Relaxed crystal structures

ThSiO4 (P21/c), relaxed in r2SCAN:
{"group": "P2_1/c", "cell": {"a": 6.511, "b": 6.983, "c": 8.101, "beta": 125.88}, "sites": [["Th", "4e", 0.1853, 0.1541, 0.2834], ["Si", "4e", 0.3097, 0.6622, 0.1978], ["O", "4e", 0.1076, 0.6611, 0.6118], ["O", "4e", 0.1767, 0.002, 0.7485], ["O", "4e", 0.3455, 0.6052, 0.0212], ["O", "4e", 0.3991, 0.2138, 0.12]]}
